Relaxed point defects in Bi12SnO20 (I23)

Each is one defect in a periodic cell, named by the atoms that it adds and removes. Nearby atoms may have rearranged, and its site needn't be the most stable one. Unless it was free, the lattice is the bulk crystal's, which may come from another functional.

Tl in place of one Bi atom (Bi23O40Sn2Tl), loosely relaxed in r2SCAN:
66
Lattice="0 0 -10.2597 0 10.2597 0 10.2597 0 0" pbc="T T T"
Sn 0.111 0.025 -10.209
O 6.422 2.672 -10.145
Bi 1.708 3.193 -10.057
Bi 8.531 7.083 -10.112
O 3.859 7.595 -10.132
O 9.157 1.139 -9.098
O 1.223 9.058 -9.144
O 2.543 4.908 -8.869
O 7.672 5.397 -8.901
Bi 7.088 10.178 -8.471
Bi 3.299 0.124 -8.445
O 1.742 1.697 -8.409
Bi 5.177 3.363 -8.421
Bi 5.107 6.97 -8.344
O 8.422 8.424 -8.318
O 10.103 3.889 -7.805
O 4.985 1.411 -7.691
O 0.169 6.566 -7.676
O 5.401 8.923 -7.644
O 6.996 3.332 -7.058
O 3.255 7.001 -7.062
Tl 10.049 1.878 -7.043
Bi 8.44 5.064 -6.986
Bi 1.821 5.248 -6.947
Bi 10.231 8.509 -6.942
O 8.034 0.476 -6.635
O 2.673 10.032 -6.482
O 3.942 3.977 -6.263
O 6.228 6.331 -6.164
Bi 6.875 1.935 -5.332
O 1.153 2.206 -5.275
O 8.96 7.782 -5.255
Bi 3.389 8.317 -5.251
Sn 5.106 5.083 -5.123
Bi 3.166 1.701 -5.035
O 8.821 2.642 -5.022
O 1.401 7.683 -5.021
Bi 6.989 8.4 -4.93
O 6.244 3.918 -4.009
O 3.984 6.181 -3.927
O 2.615 10.236 -3.767
O 7.68 10.217 -3.776
Bi 10.015 1.802 -3.33
Bi 1.849 4.951 -3.3
Bi 8.462 5.262 -3.339
Bi 0.235 8.439 -3.264
O 3.064 3.083 -3.212
O 7.123 7.115 -3.2
O 0.039 3.774 -2.647
O 10.156 6.48 -2.598
O 5.159 1.311 -2.489
O 5.051 8.86 -2.543
O 8.214 2.037 -1.952
O 1.999 8.221 -1.932
Bi 6.981 0.192 -1.816
Bi 4.828 3.277 -1.842
Bi 5.37 6.93 -1.788
Bi 3.332 10.052 -1.806
O 7.708 5.105 -1.386
O 2.549 5.149 -1.346
O 1.152 1.144 -1.187
O 9.179 9.186 -1.088
Bi 8.364 3.382 -0.183
O 3.698 2.542 -0.062
Bi 1.894 6.907 -0.114
O 6.575 7.775 -0.126

Tl in place of one Bi atom (Bi23O40Sn2Tl, charge -1, atomic moments summing to 0.8 μB), loosely relaxed in r2SCAN:
66
Lattice="0 0 -10.2597 0 10.2597 0 10.2597 0 0" pbc="T T T"
O 3.787 7.644 -10.154
O 6.49 2.605 -10.148
Bi 1.811 3.243 -10.093
Bi 8.459 6.975 -10.091
O 9.071 1.134 -9.182
O 1.146 9.141 -9.107
O 2.541 5.024 -8.923
O 7.669 5.289 -8.882
Bi 3.263 0.159 -8.459
Bi 5.263 3.304 -8.419
Bi 4.977 6.914 -8.377
Bi 6.954 10.105 -8.444
O 2.06 1.972 -8.332
O 8.356 8.361 -8.329
O 10.161 3.882 -7.821
O 5.035 1.343 -7.73
O 0.113 6.545 -7.659
O 5.27 8.866 -7.689
O 7.078 3.184 -7.096
O 3.185 7.04 -7.065
Tl 0.06 1.802 -7.012
Bi 8.459 4.958 -6.97
Bi 1.761 5.224 -6.989
Bi 10.134 8.51 -6.959
O 7.654 0.125 -6.487
O 2.596 10.121 -6.502
O 4.006 3.971 -6.262
O 6.232 6.306 -6.256
Bi 6.903 1.865 -5.293
Bi 3.326 8.392 -5.303
O 8.904 7.769 -5.234
O 1.317 2.583 -5.109
Sn 5.114 5.139 -5.13
Bi 3.265 1.851 -5.001
O 8.828 2.608 -4.963
O 1.358 7.741 -5.028
Bi 6.94 8.433 -4.974
O 6.279 4.016 -4.002
O 3.983 6.271 -3.98
O 2.592 0.11 -3.765
O 7.662 10.179 -3.768
Bi 10.104 1.832 -3.351
Bi 1.846 4.956 -3.337
Bi 8.419 5.288 -3.323
Bi 0.159 8.461 -3.282
O 3.234 3.206 -3.199
O 7.084 7.085 -3.189
O 0.113 3.766 -2.579
O 10.164 6.499 -2.604
O 5.267 1.379 -2.546
O 5.036 8.906 -2.531
O 8.318 1.957 -1.925
O 1.953 8.332 -1.937
Bi 6.98 0.176 -1.808
Bi 5.001 3.336 -1.849
Bi 5.299 6.955 -1.827
Bi 3.288 10.121 -1.814
O 7.735 5.036 -1.362
O 2.548 5.253 -1.385
O 9.148 9.108 -1.154
O 1.172 1.119 -1.123
Bi 1.833 6.95 -0.168
O 3.787 2.603 -0.148
Bi 8.457 3.277 -0.147
O 6.512 7.687 -0.109
Sn 0.004 10.253 -0.004

Tl in place of one Bi atom (Bi47O80Sn4Tl, charge -2), relaxed in r2SCAN:
132
Lattice="-10.2597 -10.2597 0 -10.2597 0 -10.2597 0 -10.2597 -10.2597" pbc="T T T"
O -18.334 -18.495 -18.555
O -12.178 -12.17 -18.608
Bi -10.382 -12.057 -17.251
Tl -10.208 -8.679 -17.207
O -7.624 -10.397 -16.754
O -12.971 -10.191 -16.718
O -16.511 -16.575 -16.516
O -14.261 -14.265 -16.539
O -11.621 -12.764 -15.501
Sn -15.394 -15.404 -15.394
O -8.887 -12.79 -15.281
Bi -13.583 -12.085 -15.239
Bi -7.019 -8.365 -15.227
O -8.923 -7.53 -15.215
O -11.763 -7.549 -15.094
O -14.232 -16.528 -14.26
O -16.515 -14.252 -14.258
O -12.863 -10.36 -14.027
O -7.661 -10.165 -14.029
Bi -12.102 -15.24 -13.57
Bi -10.108 -12.06 -13.559
Bi -10.415 -8.422 -13.638
Bi -8.432 -5.362 -13.604
O -13.438 -13.451 -13.436
O -6.98 -7.057 -13.405
O -10.151 -16.761 -12.88
O -10.352 -14.026 -12.87
O -10.365 -3.793 -12.878
O -15.502 -11.632 -12.791
O -5.235 -11.63 -12.793
O -15.261 -8.9 -12.815
O -4.992 -8.905 -12.78
O -10.159 -6.51 -12.781
O -12.228 -18.562 -12.252
O -18.57 -12.218 -12.211
O -8.326 -12.193 -12.195
O -12.194 -8.347 -12.155
Bi -15.237 -13.591 -12.111
Bi -17.238 -10.423 -12.079
Bi -6.975 -10.414 -12.07
Bi -13.533 -10.104 -12.06
Bi -3.271 -10.118 -12.077
Bi -5.217 -6.944 -12.083
O -7.708 -15.267 -11.655
O -12.777 -15.511 -11.616
O -12.798 -5.26 -11.632
O -7.738 -5.052 -11.626
O -11.399 -11.413 -11.412
O -9.077 -9.141 -11.399
Bi -12.043 -17.306 -10.398
Bi -8.461 -13.578 -10.434
O -14.027 -12.888 -10.359
O -3.77 -12.87 -10.378
O -16.722 -7.686 -10.429
O -6.47 -7.658 -10.369
Bi -12.061 -6.995 -10.421
Bi -8.442 -3.318 -10.434
Sn -10.249 -10.273 -10.289
O -16.745 -12.894 -10.158
O -6.508 -12.876 -10.159
Bi -8.431 -17.301 -10.05
Bi -12.076 -13.598 -10.095
O -14.026 -7.664 -10.15
O -3.765 -7.681 -10.141
Bi -8.439 -6.989 -10.144
Bi -12.077 -3.306 -10.111
O -1.351 -9.192 -9.373
O -9.127 -11.412 -9.132
O -11.378 -9.136 -9.138
O -9.148 -1.138 -9.128
O -7.705 -15.505 -8.935
O -12.828 -15.311 -8.896
O -7.732 -5.258 -8.905
O -12.815 -5.019 -8.891
Bi -13.546 -10.446 -8.462
Bi -17.234 -10.088 -8.452
Bi -6.994 -10.13 -8.463
Bi -5.343 -13.629 -8.404
Bi -3.331 -10.429 -8.442
Bi -15.262 -6.984 -8.423
Bi -4.973 -6.952 -8.413
Bi -5.265 -3.354 -8.404
O -12.183 -12.222 -8.32
O -8.332 -8.335 -8.334
O -10.319 -16.691 -7.825
O -10.147 -14.025 -7.676
O -15.234 -11.667 -7.711
O -5.078 -11.664 -7.726
O -15.432 -8.958 -7.746
O -5.281 -8.903 -7.723
O -10.387 -6.507 -7.667
O -10.159 -3.791 -7.681
O -7.099 -13.509 -7.072
O -13.46 -7.073 -7.075
O -3.18 -7.125 -7.084
O -7.067 -3.209 -7.066
Bi -8.526 -15.384 -7.006
Bi -10.397 -12.078 -6.975
Bi -10.125 -8.472 -6.999
Bi -1.751 -5.389 -6.986
Bi -8.433 -4.985 -6.955
Bi -12.116 -5.284 -6.941
O -7.686 -10.399 -6.508
O -12.845 -10.153 -6.51
O -6.269 -6.279 -6.276
O -4.023 -3.966 -6.27
Bi -6.942 -12.168 -5.327
Bi -13.596 -8.433 -5.3
O -8.911 -7.749 -5.257
Bi -6.926 -1.839 -5.285
O -11.615 -12.799 -5.244
Bi -3.361 -8.394 -5.25
Sn -5.146 -5.119 -5.143
O -8.907 -12.819 -5.045
Bi -6.952 -8.439 -4.996
O -11.634 -7.747 -5.041
Bi -3.322 -1.87 -5.001
O -4.022 -6.26 -4.003
O -6.286 -4.005 -3.984
O -12.861 -10.38 -3.782
O -7.669 -10.152 -3.771
Bi -10.108 -12.096 -3.302
Bi -10.421 -8.456 -3.308
Bi -8.414 -5.286 -3.336
Bi -1.844 -5.017 -3.337
O -7.068 -7.079 -3.216
O -3.204 -3.216 -3.213
Bi -5.278 -6.939 -1.865
Bi -4.979 -3.331 -1.85
O -1.122 -1.226 -1.21
O -9.139 -9.17 -1.139
Sn -0.042 -0.06 -0.037
